Relaxed surfaces of Cu3N6La2Sr10O6 (Immm)

Miller indices refer to the conventional cell with roughly a = 3.7 Å, b = 11.2 Å, c = 22.8 Å. A slab's termination, or an adsorbate's site, needn't be the most stable one. Unless it was free, the lattice is the bulk crystal's, which may come from another functional.

A (001) slab with Sr6O6 beyond the crystal's formula (3 Cu, 2 La, 6 N, 12 O and 16 Sr atoms, net moment 0.8 μB), relaxed in r2SCAN:
39
Lattice="3.7308 0 0 0 11.2027 0 0 0 29.7863" pbc="T T F"
Sr 1.865 1.854 7.915
Sr 1.865 5.601 7.938
Sr 1.865 9.348 7.915
O 0 0 7.966
O 0 3.749 7.979
O 0 7.453 7.979
O 1.865 1.872 10.386
Sr 0 3.674 10.433
Sr 0 7.529 10.433
O 1.865 9.33 10.386
Sr 0 0 10.462
O 1.865 5.601 10.476
La 1.865 5.601 12.905
Sr 1.865 1.859 12.975
N 0 3.856 13.046
N 0 7.347 13.046
Sr 1.865 9.344 12.975
N 0 0 13.072
Cu 0 0 14.893
Cu 0 3.841 14.893
Cu 0 7.361 14.893
N 0 0 16.715
N 0 3.856 16.741
N 0 7.347 16.741
Sr 1.865 1.859 16.811
Sr 1.865 9.344 16.811
La 1.865 5.601 16.881
Sr 0 0 19.324
O 1.865 5.601 19.311
O 1.865 1.872 19.401
Sr 0 3.674 19.353
Sr 0 7.529 19.353
O 1.865 9.33 19.401
O 0 0 21.821
O 0 3.749 21.808
Sr 1.865 5.601 21.848
O 0 7.453 21.808
Sr 1.865 1.854 21.871
Sr 1.865 9.348 21.871

A (001) slab with Sr12O10 beyond the crystal's formula (6 Cu, 4 La, 12 N, 22 O and 32 Sr atoms, net moment 0.2 μB), relaxed in r2SCAN:
76
Lattice="3.7308 0 0 0 22.4054 0 0 0 29.7863" pbc="T T F"
Sr 1.865 8.878 7.768
Sr 1.865 13.528 7.768
O 0 7.3 7.919
O 0 15.105 7.919
Sr 1.865 1.778 8.033
Sr 1.865 5.364 7.99
Sr 1.865 17.042 7.99
Sr 1.865 20.627 8.033
O 0 0 8.088
O 0 3.658 8.054
O 0 18.747 8.054
O 1.865 9.28 10.159
O 1.865 13.126 10.159
Sr 0 7.453 10.446
Sr 0 11.203 10.399
Sr 0 14.952 10.446
O 1.865 1.844 10.491
O 1.865 5.549 10.476
O 1.865 16.856 10.476
O 1.865 20.561 10.491
Sr 0 0 10.634
Sr 0 3.613 10.554
Sr 0 18.792 10.554
N 0 11.203 12.838
La 1.865 5.596 12.942
Sr 1.865 9.357 12.903
Sr 1.865 13.048 12.903
La 1.865 16.809 12.942
N 0 7.354 12.97
N 0 15.051 12.97
Sr 1.865 1.843 13.117
N 0 3.857 13.105
N 0 18.548 13.105
Sr 1.865 20.563 13.117
N 0 0 13.227
Cu 0 11.203 14.718
Cu 0 7.363 14.831
Cu 0 15.043 14.831
Cu 0 3.84 14.955
Cu 0 18.565 14.955
Cu 0 0 15.068
N 0 11.203 16.559
N 0 7.345 16.682
Sr 1.865 9.36 16.669
Sr 1.865 13.045 16.669
N 0 15.06 16.682
N 0 3.848 16.816
La 1.865 5.607 16.845
La 1.865 16.799 16.845
N 0 18.557 16.816
N 0 0 16.948
Sr 1.865 1.846 16.883
Sr 1.865 20.56 16.883
Sr 0 7.59 19.233
Sr 0 11.203 19.153
Sr 0 14.816 19.233
Sr 0 3.75 19.34
O 1.865 5.654 19.31
O 1.865 9.359 19.295
O 1.865 13.047 19.295
O 1.865 16.752 19.31
Sr 0 18.656 19.34
Sr 0 0 19.387
O 1.865 1.923 19.627
O 1.865 20.482 19.627
O 0 7.544 21.732
O 0 11.203 21.699
O 0 14.861 21.732
Sr 1.865 5.839 21.797
Sr 1.865 9.425 21.753
Sr 1.865 12.981 21.753
Sr 1.865 16.566 21.797
O 0 3.903 21.868
O 0 18.503 21.868
Sr 1.865 2.325 22.018
Sr 1.865 20.081 22.018

A (001) slab with N2Sr16O12 beyond the crystal's formula (6 Cu, 4 La, 14 N, 24 O and 36 Sr atoms, net moment 3.1 μB), relaxed in r2SCAN:
84
Lattice="3.7308 0 0 0 22.4054 0 0 0 34.8842" pbc="T T F"
Sr 1.865 1.64 7.865
Sr 1.865 20.766 7.865
N 0 0 7.95
O 1.865 1.955 10.334
O 1.865 20.45 10.334
Sr 0 0 10.464
Sr 0 3.919 10.479
Sr 0 7.513 10.466
O 1.865 9.37 10.545
Sr 0 11.203 10.49
O 1.865 13.035 10.545
Sr 0 14.893 10.466
Sr 0 18.486 10.479
O 1.865 5.669 10.573
O 1.865 16.736 10.573
O 0 3.721 12.927
O 0 18.684 12.927
O 0 0 13.036
Sr 1.865 1.951 12.963
O 0 7.491 12.955
Sr 1.865 9.288 12.999
O 0 11.203 13.04
Sr 1.865 13.117 12.999
O 0 14.914 12.955
Sr 1.865 20.454 12.963
Sr 1.865 5.649 13.052
Sr 1.865 16.757 13.052
La 0 0 15.454
Sr 0 3.745 15.532
Sr 0 7.47 15.544
La 0 11.203 15.462
Sr 0 14.935 15.544
Sr 0 18.661 15.532
N 1.865 1.755 15.581
N 1.865 5.608 15.621
N 1.865 9.459 15.599
N 1.865 12.946 15.599
N 1.865 16.797 15.621
N 1.865 20.651 15.581
Cu 1.865 1.767 17.442
Cu 1.865 5.602 17.442
Cu 1.865 9.447 17.442
Cu 1.865 12.959 17.442
Cu 1.865 16.803 17.442
Cu 1.865 20.639 17.442
N 1.865 1.755 19.303
N 1.865 5.608 19.263
Sr 0 7.47 19.34
N 1.865 9.459 19.286
N 1.865 12.946 19.286
Sr 0 14.935 19.34
N 1.865 16.797 19.263
N 1.865 20.651 19.303
La 0 0 19.43
Sr 0 3.745 19.352
La 0 11.203 19.422
Sr 0 18.661 19.352
O 0 0 21.848
Sr 1.865 5.649 21.832
O 0 11.203 21.844
Sr 1.865 16.757 21.832
Sr 1.865 1.951 21.921
O 0 7.491 21.929
Sr 1.865 9.288 21.885
Sr 1.865 13.117 21.885
O 0 14.914 21.929
Sr 1.865 20.454 21.921
O 0 3.721 21.958
O 0 18.684 21.958
O 1.865 5.669 24.312
O 1.865 9.37 24.34
O 1.865 13.035 24.34
O 1.865 16.736 24.312
Sr 0 0 24.42
Sr 0 3.919 24.405
Sr 0 7.513 24.418
Sr 0 11.203 24.394
Sr 0 14.893 24.418
Sr 0 18.486 24.405
O 1.865 1.955 24.55
O 1.865 20.45 24.55
N 0 0 26.934
Sr 1.865 1.64 27.019
Sr 1.865 20.766 27.019

A (001) slab (3 Cu, 2 La, 6 N, 6 O and 10 Sr atoms, net moment 0.8 μB), relaxed in r2SCAN:
27
Lattice="3.7308 0 0 0 11.2027 0 0 0 24.5751" pbc="T T F"
Sr 1.865 1.945 7.899
O 0 3.716 7.937
Sr 1.865 5.601 7.936
O 0 7.486 7.937
Sr 1.865 9.257 7.899
O 0 0 8.019
La 0 0 10.338
N 1.865 1.763 10.436
Sr 0 3.741 10.409
Sr 0 7.461 10.409
N 1.865 9.44 10.436
N 1.865 5.601 10.467
Cu 1.865 1.784 12.288
Cu 1.865 5.601 12.288
Cu 1.865 9.418 12.288
N 1.865 1.763 14.139
N 1.865 5.601 14.109
N 1.865 9.44 14.139
La 0 0 14.237
Sr 0 3.741 14.166
Sr 0 7.461 14.166
O 0 0 16.556
O 0 3.716 16.638
Sr 1.865 5.601 16.639
O 0 7.486 16.638
Sr 1.865 1.945 16.676
Sr 1.865 9.257 16.676

A (001) slab with Cu3La2N6Sr10O4 beyond the crystal's formula (12 Cu, 8 La, 24 N, 22 O and 40 Sr atoms, net moment 1.1 μB), relaxed in r2SCAN:
106
Lattice="3.7308 0 0 0 22.4054 0 0 0 36.0206" pbc="T T F"
Sr 1.865 20.934 7.81
Sr 1.865 2.114 7.94
O 0 14.786 7.928
Sr 1.865 16.372 7.885
O 0 0.108 7.991
O 0 3.798 7.988
Sr 1.865 5.657 8.009
O 0 7.488 8.013
Sr 1.865 9.218 7.977
Sr 1.865 12.936 7.953
O 0 11.139 8.087
N 1.865 20.658 10.239
N 1.865 16.792 10.299
La 0 0.061 10.401
N 1.865 1.782 10.41
La 0 11.158 10.437
N 1.865 12.932 10.447
Sr 0 18.656 10.406
Sr 0 3.78 10.48
N 1.865 5.613 10.537
Sr 0 7.457 10.5
N 1.865 9.421 10.5
Sr 0 14.898 10.467
Cu 1.865 20.62 12.146
Cu 1.865 16.82 12.185
Cu 1.865 1.796 12.282
Cu 1.865 12.955 12.31
Cu 1.865 5.612 12.365
Cu 1.865 9.413 12.358
N 1.865 16.798 14.022
N 1.865 20.667 13.982
N 1.865 1.755 14.12
Sr 0 18.648 14.132
La 0 0.007 14.231
Sr 0 3.761 14.231
N 1.865 5.611 14.194
N 1.865 9.448 14.203
N 1.865 12.939 14.152
Sr 0 14.944 14.18
Sr 0 7.462 14.266
La 0 11.194 14.313
Sr 1.865 16.798 16.641
O 0 22.386 16.613
Sr 1.865 1.92 16.726
Sr 1.865 5.609 16.744
O 0 11.206 16.716
O 0 14.946 16.739
O 0 18.678 16.684
Sr 1.865 20.484 16.681
O 0 3.727 16.782
O 0 7.476 16.837
Sr 1.865 9.295 16.796
Sr 1.865 13.114 16.752
O 1.865 1.874 19.238
Sr 0 18.712 19.224
O 1.865 20.531 19.184
Sr 0 3.681 19.295
Sr 0 7.523 19.34
O 1.865 9.329 19.337
O 1.865 13.061 19.282
Sr 0 14.893 19.268
O 1.865 16.801 19.305
Sr 0 22.398 19.277
O 1.865 5.62 19.408
Sr 0 11.209 19.38
La 1.865 16.813 21.707
Sr 1.865 1.84 21.79
La 1.865 5.594 21.789
Sr 1.865 13.063 21.84
N 0 18.559 21.818
Sr 1.865 20.545 21.755
N 0 22.396 21.827
N 0 3.847 21.901
Sr 1.865 9.359 21.889
N 0 15.067 21.869
N 0 7.339 22.038
N 0 11.209 21.998
Cu 0 3.805 23.739
Cu 0 15.052 23.711
Cu 0 18.594 23.663
Cu 0 22.395 23.655
Cu 0 11.187 23.836
Cu 0 7.387 23.874
Sr 1.865 1.822 25.541
N 0 18.585 25.52
Sr 1.865 20.55 25.521
N 0 22.394 25.484
N 0 3.819 25.61
La 1.865 5.541 25.62
Sr 1.865 9.351 25.614
Sr 1.865 13.109 25.553
N 0 15.075 25.573
La 1.865 16.849 25.584
N 0 11.215 25.722
N 0 7.349 25.781
O 1.865 16.867 27.933
O 1.865 1.803 28.032
O 1.865 5.493 28.029
Sr 0 18.789 28.043
O 1.865 20.519 28.007
Sr 0 22.35 28.011
Sr 0 3.487 28.08
Sr 0 11.635 28.135
O 1.865 13.221 28.093
Sr 0 15.071 28.068
Sr 0 7.073 28.211

A (001) slab with Sr8O6 beyond the crystal's formula (6 Cu, 4 La, 12 N, 18 O and 28 Sr atoms, net moment 2.4 μB), relaxed in r2SCAN:
68
Lattice="3.7308 0 0 0 22.4054 0 0 0 29.7863" pbc="T T F"
Sr 1.865 8.946 7.843
Sr 1.865 20.953 7.885
O 0 0.106 7.963
Sr 1.865 1.976 7.976
O 0 3.751 8.032
Sr 1.865 5.486 8.011
O 0 7.374 7.963
O 1.865 9.333 10.196
O 1.865 20.517 10.227
O 1.865 1.875 10.399
Sr 0 3.664 10.55
O 1.865 5.597 10.479
Sr 0 7.529 10.5
Sr 0 11.361 10.527
Sr 0 14.88 10.527
Sr 0 18.591 10.481
Sr 0 0.018 10.562
O 1.865 13.125 10.589
O 1.865 16.787 10.678
La 1.865 5.611 12.95
N 0 7.357 13.005
Sr 1.865 9.378 12.959
N 0 11.174 13.004
La 1.865 16.795 12.997
N 0 18.598 12.973
Sr 1.865 20.547 12.978
N 0 0.004 13.067
Sr 1.865 1.843 13.063
N 0 3.862 13.07
Sr 1.865 13.057 13.061
N 0 15.051 13.089
Cu 0 18.617 14.844
Cu 0 0.021 14.92
Cu 0 3.839 14.922
Cu 0 7.363 14.864
Cu 0 11.182 14.867
Cu 0 14.992 14.942
N 0 7.34 16.716
Sr 1.865 9.36 16.724
N 0 11.198 16.72
N 0 18.557 16.697
Sr 1.865 20.551 16.725
N 0 0.028 16.782
Sr 1.865 1.825 16.827
N 0 3.846 16.781
La 1.865 5.592 16.836
Sr 1.865 13.061 16.809
N 0 15.01 16.813
La 1.865 16.813 16.789
O 1.865 16.821 19.108
Sr 0 7.539 19.237
Sr 0 11.184 19.224
O 1.865 20.483 19.198
Sr 0 3.674 19.286
O 1.865 5.605 19.307
Sr 0 15.017 19.305
Sr 0 18.729 19.26
Sr 0 22.248 19.259
O 1.865 9.327 19.388
O 1.865 1.869 19.591
O 1.865 13.091 19.559
O 0 3.829 21.823
Sr 1.865 5.717 21.776
O 0 7.451 21.754
Sr 1.865 9.227 21.81
O 0 11.097 21.824
Sr 1.865 2.257 21.943
Sr 1.865 12.655 21.902

A (001) slab with Cu3La2N6Sr10O4 beyond the crystal's formula (6 Cu, 4 La, 12 N, 10 O and 20 Sr atoms, net moment 0.2 μB), relaxed in r2SCAN:
52
Lattice="3.7308 0 0 0 11.2027 0 0 0 36.0206" pbc="T T F"
Sr 1.865 5.286 7.946
Sr 1.865 9.622 7.892
Sr 1.865 1.912 7.983
O 0 3.677 7.969
O 0 0.029 8.056
N 1.865 9.435 10.322
N 1.865 1.751 10.43
N 1.865 5.607 10.362
La 0 0.013 10.479
Sr 0 3.744 10.514
Sr 0 7.446 10.505
Cu 1.865 9.406 12.23
Cu 1.865 1.775 12.307
Cu 1.865 5.625 12.255
N 1.865 1.74 14.142
N 1.865 5.605 14.097
N 1.865 9.462 14.065
Sr 0 3.762 14.208
Sr 0 7.445 14.202
La 0 0.001 14.286
Sr 1.865 1.918 16.741
Sr 1.865 5.601 16.68
Sr 1.865 9.288 16.741
O 0 11.189 16.673
O 0 3.737 16.763
O 0 7.482 16.763
Sr 0 0 19.341
O 1.865 1.865 19.258
Sr 0 3.683 19.28
O 1.865 5.615 19.348
Sr 0 7.517 19.28
O 1.865 9.322 19.258
La 1.865 5.601 21.735
Sr 1.865 1.839 21.813
Sr 1.865 9.359 21.818
N 0 3.861 21.878
N 0 11.199 21.924
N 0 7.342 21.956
Cu 0 3.826 23.714
Cu 0 7.398 23.79
Cu 0 11.179 23.765
Sr 1.865 1.858 25.506
La 1.865 5.588 25.542
Sr 1.865 9.358 25.516
N 0 3.85 25.591
N 0 7.369 25.698
N 0 11.197 25.659
Sr 0 3.69 28.038
O 1.865 5.572 27.964
Sr 0 0.315 28.075
O 1.865 1.924 28.052
Sr 0 7.182 28.129

A (001) slab with Sr10O8 beyond the crystal's formula (6 Cu, 4 La, 12 N, 20 O and 30 Sr atoms, net moment 2.2 μB), relaxed in r2SCAN:
72
Lattice="3.7308 0 0 0 22.4054 0 0 0 29.7863" pbc="T T F"
Sr 1.865 8.855 7.783
O 0 7.302 7.928
Sr 1.865 1.844 8.023
O 0 3.684 8.049
Sr 1.865 5.386 7.995
Sr 1.865 17.277 7.959
O 0 18.808 8.031
Sr 1.865 20.752 8.025
O 0 0.047 8.064
O 1.865 9.3 10.134
Sr 0 14.779 10.447
O 1.865 16.864 10.365
O 1.865 1.875 10.471
O 1.865 5.572 10.476
Sr 0 7.484 10.462
Sr 0 11.304 10.453
O 1.865 13.094 10.539
O 1.865 20.577 10.46
Sr 0 0.042 10.636
Sr 0 3.642 10.559
Sr 0 18.824 10.569
La 1.865 5.606 12.945
Sr 1.865 9.362 12.903
N 0 11.169 12.914
La 1.865 16.794 12.887
N 0 7.353 12.974
Sr 1.865 13.044 12.997
N 0 15.087 12.961
Sr 1.865 1.859 13.113
N 0 3.864 13.099
N 0 18.557 13.094
Sr 1.865 20.575 13.111
N 0 0.011 13.168
Cu 0 7.36 14.837
Cu 0 11.167 14.775
Cu 0 15.082 14.839
Cu 0 3.842 14.95
Cu 0 18.526 14.947
Cu 0 0.036 15.012
N 0 11.192 16.618
N 0 7.339 16.687
Sr 1.865 9.344 16.673
Sr 1.865 13.034 16.675
N 0 15.052 16.693
N 0 3.85 16.812
La 1.865 5.597 16.841
N 0 18.521 16.825
Sr 1.865 20.564 16.79
N 0 0.034 16.873
Sr 1.865 1.841 16.883
La 1.865 16.815 16.899
Sr 0 7.561 19.228
Sr 0 11.161 19.15
Sr 0 14.784 19.217
O 1.865 20.514 19.248
Sr 0 3.719 19.325
O 1.865 5.63 19.311
O 1.865 9.328 19.315
O 1.865 13.032 19.326
Sr 0 18.829 19.34
Sr 0 22.304 19.333
O 1.865 16.745 19.421
O 1.865 1.903 19.652
O 0 7.518 21.737
O 0 11.156 21.722
Sr 1.865 5.817 21.791
Sr 1.865 9.358 21.764
Sr 1.865 12.856 21.761
O 0 14.8 21.755
Sr 1.865 16.332 21.827
O 0 3.901 21.858
Sr 1.865 2.348 22.003

A (001) slab with Cu3La2N6Sr8O2 beyond the crystal's formula (12 Cu, 8 La, 24 N, 20 O and 38 Sr atoms, net moment 4 μB), relaxed in r2SCAN:
102
Lattice="3.7308 0 0 0 22.4054 0 0 0 36.0206" pbc="T T F"
Sr 1.865 1.443 7.808
Sr 1.865 9.762 7.798
O 0 11.301 7.997
Sr 1.865 13.296 7.957
O 0 14.968 8.004
Sr 1.865 16.806 8.021
O 0 18.644 8.009
Sr 1.865 20.315 7.965
O 0 22.309 8.007
N 1.865 1.806 10.214
N 1.865 9.396 10.203
Sr 0 3.819 10.32
Sr 0 7.383 10.315
La 0 11.227 10.421
N 1.865 12.938 10.415
N 1.865 20.67 10.426
La 0 22.382 10.431
Sr 0 14.961 10.499
N 1.865 16.804 10.526
Sr 0 18.647 10.503
N 1.865 5.602 10.6
Cu 1.865 1.842 12.135
Cu 1.865 9.36 12.125
Cu 1.865 12.97 12.289
Cu 1.865 20.638 12.3
Cu 1.865 5.596 12.389
Cu 1.865 16.808 12.36
N 1.865 1.752 13.976
N 1.865 9.449 13.965
N 1.865 12.939 14.125
N 1.865 20.671 14.138
La 0 0.013 14.25
Sr 0 3.753 14.18
N 1.865 5.596 14.221
Sr 0 7.443 14.173
La 0 11.19 14.24
Sr 0 14.956 14.231
N 1.865 16.81 14.192
Sr 0 18.66 14.239
O 0 0.029 16.634
O 0 11.174 16.623
Sr 1.865 1.928 16.73
Sr 1.865 5.597 16.708
Sr 1.865 9.27 16.715
Sr 1.865 13.116 16.729
Sr 1.865 16.809 16.727
Sr 1.865 20.498 16.743
O 0 3.701 16.775
O 0 7.491 16.753
O 0 14.928 16.78
O 0 18.692 16.801
O 1.865 1.9 19.245
O 1.865 9.314 19.219
O 1.865 13.078 19.241
Sr 0 0.005 19.313
Sr 0 3.674 19.291
Sr 0 7.509 19.277
Sr 0 11.197 19.294
Sr 0 14.891 19.292
Sr 0 18.737 19.306
O 1.865 20.516 19.267
O 1.865 5.572 19.387
O 1.865 16.833 19.398
N 0 0.005 21.799
Sr 1.865 1.848 21.841
La 1.865 5.588 21.771
Sr 1.865 9.347 21.781
N 0 11.197 21.829
Sr 1.865 13.051 21.789
La 1.865 16.817 21.781
Sr 1.865 20.564 21.848
N 0 7.336 21.883
N 0 15.068 21.895
N 0 3.85 22.045
N 0 18.557 22.056
Cu 0 0.005 23.632
Cu 0 7.368 23.721
Cu 0 11.199 23.66
Cu 0 15.037 23.731
Cu 0 3.76 23.885
Cu 0 18.646 23.895
N 0 0 25.42
Sr 1.865 9.36 25.517
N 0 11.203 25.495
Sr 1.865 13.045 25.522
La 1.865 5.625 25.59
N 0 7.337 25.594
N 0 15.069 25.605
La 1.865 16.78 25.599
Sr 1.865 1.782 25.701
Sr 1.865 20.623 25.706
N 0 3.795 25.807
N 0 18.611 25.817
O 1.865 5.698 28.014
O 1.865 9.363 28.011
Sr 0 11.201 27.999
O 1.865 13.038 28.016
O 1.865 16.705 28.023
Sr 0 7.692 28.056
Sr 0 14.71 28.064
Sr 0 4.158 28.213
Sr 0 18.245 28.223

A (001) slab with Sr4O2 beyond the crystal's formula (6 Cu, 4 La, 12 N, 14 O and 24 Sr atoms, net moment 2.9 μB), relaxed in r2SCAN:
60
Lattice="3.7308 0 0 0 22.4054 0 0 0 29.7863" pbc="T T F"
O 0 0 7.845
Sr 1.865 1.677 7.809
Sr 1.865 20.729 7.809
O 1.865 1.923 10.145
O 1.865 20.482 10.145
Sr 0 0 10.445
Sr 0 3.896 10.451
Sr 0 18.509 10.451
Sr 0 7.62 10.573
Sr 0 14.786 10.573
O 1.865 5.675 10.687
O 1.865 9.343 10.656
Sr 0 11.203 10.664
O 1.865 13.062 10.656
O 1.865 16.731 10.687
N 0 0 12.903
Sr 1.865 1.869 12.889
N 0 3.819 12.935
N 0 18.586 12.935
Sr 1.865 20.537 12.889
La 1.865 5.627 13
La 1.865 16.779 13
N 0 7.364 13.132
Sr 1.865 9.359 13.13
Sr 1.865 13.046 13.13
N 0 15.042 13.132
N 0 11.203 13.205
Cu 0 0 14.749
Cu 0 3.787 14.804
Cu 0 18.618 14.804
Cu 0 7.416 14.982
Cu 0 11.203 15.037
Cu 0 14.99 14.982
N 0 0 16.581
Sr 1.865 1.843 16.656
N 0 3.839 16.655
N 0 18.567 16.655
Sr 1.865 20.562 16.656
La 1.865 5.576 16.786
La 1.865 16.829 16.786
N 0 7.384 16.851
Sr 1.865 9.334 16.897
N 0 11.203 16.884
Sr 1.865 13.072 16.897
N 0 15.022 16.851
Sr 0 0 19.122
O 1.865 1.859 19.131
O 1.865 5.528 19.099
O 1.865 16.877 19.099
O 1.865 20.546 19.131
Sr 0 3.583 19.214
Sr 0 18.823 19.214
Sr 0 7.306 19.336
Sr 0 11.203 19.341
Sr 0 15.099 19.336
O 1.865 9.279 19.642
O 1.865 13.126 19.642
O 0 11.203 21.941
Sr 1.865 9.526 21.978
Sr 1.865 12.88 21.978
